Relaxed structures: Pnma Cr3C2(001) on P4/nmm Bi2OS2(001)

2 cells of Cr3C2(001) on 2 of Bi2OS2(001), with [010] along [110]; the film is strained by +2.9% and +0.1% in the plane and −1.1% along its normal. The learned potential PET-MAD placed the film on the substrate, for up to three pairs of terminations. DFT then relaxed up to 6 Å on each side of the interface, with the rest of the substrate held and the rest of the film rigid, and the same atoms of each slab alone.

The interface (16 Bi, 16 C, 24 Cr, 8 O and 16 S atoms), relaxed in r2SCAN+rVV10:
80
Lattice="3.9508 3.9508 0 -3.9508 3.9508 0 0 0 50.4" pbc="T T F"
S 0.004 1.98 6.701
S 0.004 5.93 6.701
Bi -1.984 3.952 7.045
Bi 1.967 3.952 7.045
S -1.975 3.952 9.53
S 1.976 3.952 9.53
Bi 0 1.975 10.865
Bi 0 5.926 10.865
O 0 0 12.12
O -1.975 1.975 12.12
O 1.975 1.975 12.12
O 0 3.951 12.12
Bi -1.975 3.951 13.375
Bi 1.975 3.951 13.375
S 0 1.975 14.726
S 0 5.926 14.726
Bi 0 1.975 17.23
Bi 0 5.926 17.23
S -1.975 3.951 17.591
S 1.975 3.951 17.591
S 0 1.975 20.569
S 0 5.926 20.569
Bi -1.975 3.951 20.93
Bi 1.975 3.951 20.93
S -1.975 3.951 23.434
S 1.975 3.951 23.434
Bi 0 1.975 24.785
Bi 0 5.926 24.785
O 0 0 26.04
O -1.975 1.975 26.04
O 1.975 1.975 26.04
O 0 3.951 26.04
Bi -1.975 3.951 27.295
Bi 1.975 3.951 27.295
S -0.126 1.764 28.834
S 0.03 6.082 28.765
Bi -3.758 3.928 30.616
S 1.871 2.642 31.697
Bi -0.146 4.445 31.87
S -1.428 1.867 32.522
Cr 1.72 2.723 34.02
Cr -0.298 0.768 34.147
Cr -0.885 3.293 34.247
Cr 1.11 5.289 34.235
C -2.346 4.796 34.555
C -0.362 6.754 34.553
C 0.577 3.83 35.492
C -1.405 1.858 35.556
Cr -2.824 3.29 35.788
Cr -0.862 5.269 35.783
Cr 0.558 1.903 36.096
Cr 2.51 3.853 36.092
C -1.704 4.141 37.323
C 0.268 6.116 37.321
Cr -1.581 2.038 37.57
Cr 0.391 4.019 37.569
Cr -3.569 4.027 38.071
Cr -1.595 6.006 38.074
C 0.27 2.163 38.321
C 2.248 4.138 38.323
Cr -1.42 3.855 39.496
Cr 0.556 5.83 39.496
Cr -0.88 1.339 39.858
Cr 1.095 3.314 39.858
C -3.377 3.835 40.093
C -1.401 5.81 40.093
C -0.293 2.726 41.195
C 1.682 4.701 41.195
Cr 1.151 1.28 41.455
Cr 3.126 3.256 41.455
Cr -2.284 2.743 41.603
Cr -0.309 4.718 41.603
C -0.091 0.548 43.038
C 1.885 2.524 43.038
Cr -0.182 2.614 43.18
Cr 1.793 4.589 43.18
Cr -2.054 4.485 43.512
Cr -0.079 6.461 43.512
C -2.07 2.525 43.692
C -0.094 4.5 43.692

The strained slab of Pnma Cr3C2(001) alone (16 C and 24 Cr atoms), relaxed in r2SCAN+rVV10:
40
Lattice="3.9508 3.9508 0 -3.9508 3.9508 0 0 0 23.04" pbc="T T F"
Cr -0.34 0.751 6.739
Cr 1.635 2.727 6.739
Cr -0.843 3.23 6.908
Cr 1.133 5.205 6.908
C -2.349 4.736 7.125
C -0.374 6.711 7.125
C -1.422 1.834 8.141
C 0.553 3.809 8.141
Cr -2.845 3.257 8.377
Cr -0.87 5.232 8.377
Cr 0.547 1.839 8.719
Cr 2.523 3.815 8.719
C -1.739 4.125 9.923
C 0.237 6.101 9.923
Cr -1.612 2.023 10.184
Cr 0.363 3.999 10.184
Cr -3.591 4.003 10.685
Cr -1.616 5.979 10.685
C 0.245 2.142 10.932
C 2.22 4.117 10.932
Cr -1.444 3.832 12.105
Cr 0.531 5.807 12.105
Cr -0.905 1.316 12.467
Cr 1.071 3.292 12.467
C -3.401 3.812 12.702
C -1.426 5.788 12.702
C -0.318 2.703 13.805
C 1.658 4.679 13.805
Cr 1.126 1.258 14.064
Cr 3.102 3.233 14.064
Cr -2.308 2.72 14.212
Cr -0.333 4.695 14.212
C -0.115 0.526 15.648
C 1.86 2.501 15.648
Cr -0.206 2.591 15.789
Cr 1.769 4.566 15.789
Cr -2.079 4.463 16.122
Cr -0.103 6.438 16.122
C -2.094 2.502 16.301
C -0.119 4.477 16.301

The interface (16 Bi, 16 C, 24 Cr, 8 O and 16 S atoms), relaxed in r2SCAN+rVV10:
80
Lattice="3.9508 3.9508 0 -3.9508 3.9508 0 0 0 50.4" pbc="T T F"
S 0.004 1.98 6.917
S 0.004 5.93 6.917
Bi -1.984 3.952 7.26
Bi 1.967 3.952 7.26
S -1.975 3.952 9.746
S 1.976 3.952 9.746
Bi 0 1.975 11.08
Bi 0 5.926 11.08
O 0 0 12.335
O -1.975 1.975 12.335
O 1.975 1.975 12.335
O 0 3.951 12.335
Bi -1.975 3.951 13.59
Bi 1.975 3.951 13.59
S 0 1.975 14.941
S 0 5.926 14.941
Bi 0 1.975 17.445
Bi 0 5.926 17.445
S -1.975 3.951 17.806
S 1.975 3.951 17.806
S 0 1.975 20.784
S 0 5.926 20.784
Bi -1.975 3.951 21.145
Bi 1.975 3.951 21.145
S -1.975 3.951 23.649
S 1.975 3.951 23.649
Bi 0 1.975 25
Bi 0 5.926 25
O 0 0 26.255
O -1.975 1.975 26.255
O 1.975 1.975 26.255
O 0 3.951 26.255
Bi -1.975 3.951 27.51
Bi 1.975 3.951 27.51
S -0.006 1.982 28.821
S -0.006 5.933 28.886
Bi -0.109 2.088 31.304
Bi -0.047 5.977 31.446
S 1.991 3.942 31.565
S -2.097 4.079 31.791
C -1.98 1.987 34.04
C -0.004 3.963 34.04
Cr 1.931 4.003 34.025
Cr -0.019 2.003 34.139
Cr -1.925 3.909 34.338
Cr 0.056 5.879 34.487
C 1.964 2.027 34.671
C 3.907 3.97 34.671
Cr -1.772 1.808 36.034
Cr 0.176 3.756 36.034
Cr 0.739 1.244 36.191
Cr 2.691 3.243 36.193
C -1.772 3.755 36.5
C 0.205 5.73 36.468
C -0.68 0.692 37.548
C 1.292 2.663 37.548
Cr -3.18 3.18 37.803
Cr -1.197 5.163 37.803
Cr -0.669 2.652 38.125
Cr 1.312 4.622 38.124
C -2.347 4.331 39.329
C -0.372 6.307 39.329
Cr -0.509 0.517 39.572
Cr 1.466 2.493 39.572
Cr -2.45 2.457 40.068
Cr -0.474 4.433 40.068
C -0.366 2.349 40.333
C 1.609 4.324 40.333
Cr -2.671 4.656 41.511
Cr -0.695 6.631 41.511
Cr -1.237 1.246 41.931
Cr 0.739 3.221 41.931
C -2.663 2.67 42.093
C -0.688 4.646 42.093
C 0.242 1.738 43.126
C 2.218 3.714 43.126
Cr -1.29 3.274 43.362
Cr 0.686 5.25 43.362
Cr -1.77 5.72 43.514
Cr 0.206 7.695 43.514

The strained slab of Pnma Cr3C2(001) alone (16 C and 24 Cr atoms), relaxed in r2SCAN+rVV10:
40
Lattice="3.9508 3.9508 0 -3.9508 3.9508 0 0 0 23.04" pbc="T T F"
C -1.968 1.979 6.778
C 0.007 3.954 6.778
Cr -0.023 2.009 6.917
Cr 1.952 3.985 6.916
Cr -1.892 3.878 7.252
Cr 0.083 5.854 7.252
C -0.002 0.013 7.428
C 1.973 1.988 7.428
Cr -1.779 1.789 8.829
Cr 0.197 3.764 8.829
Cr 0.722 1.264 8.981
Cr 2.698 3.239 8.981
C -1.778 3.764 9.254
C 0.197 5.74 9.254
C -0.672 0.683 10.336
C 1.303 2.658 10.336
Cr -3.166 3.176 10.587
Cr -1.19 5.152 10.587
Cr -0.655 2.641 10.92
Cr 1.32 4.617 10.92
C -2.334 4.32 12.114
C -0.358 6.296 12.114
Cr -0.496 0.506 12.357
Cr 1.48 2.482 12.357
Cr -2.436 2.446 12.853
Cr -0.461 4.422 12.853
C -0.353 2.338 13.118
C 1.623 4.313 13.118
Cr -2.657 4.645 14.297
Cr -0.682 6.62 14.297
Cr -1.223 1.235 14.716
Cr 0.752 3.21 14.716
C -2.65 2.659 14.878
C -0.674 4.635 14.878
C 0.256 1.728 15.912
C 2.231 3.703 15.912
Cr -1.276 3.263 16.147
Cr 0.699 5.239 16.147
Cr -3.731 3.733 16.3
Cr -1.756 5.709 16.3
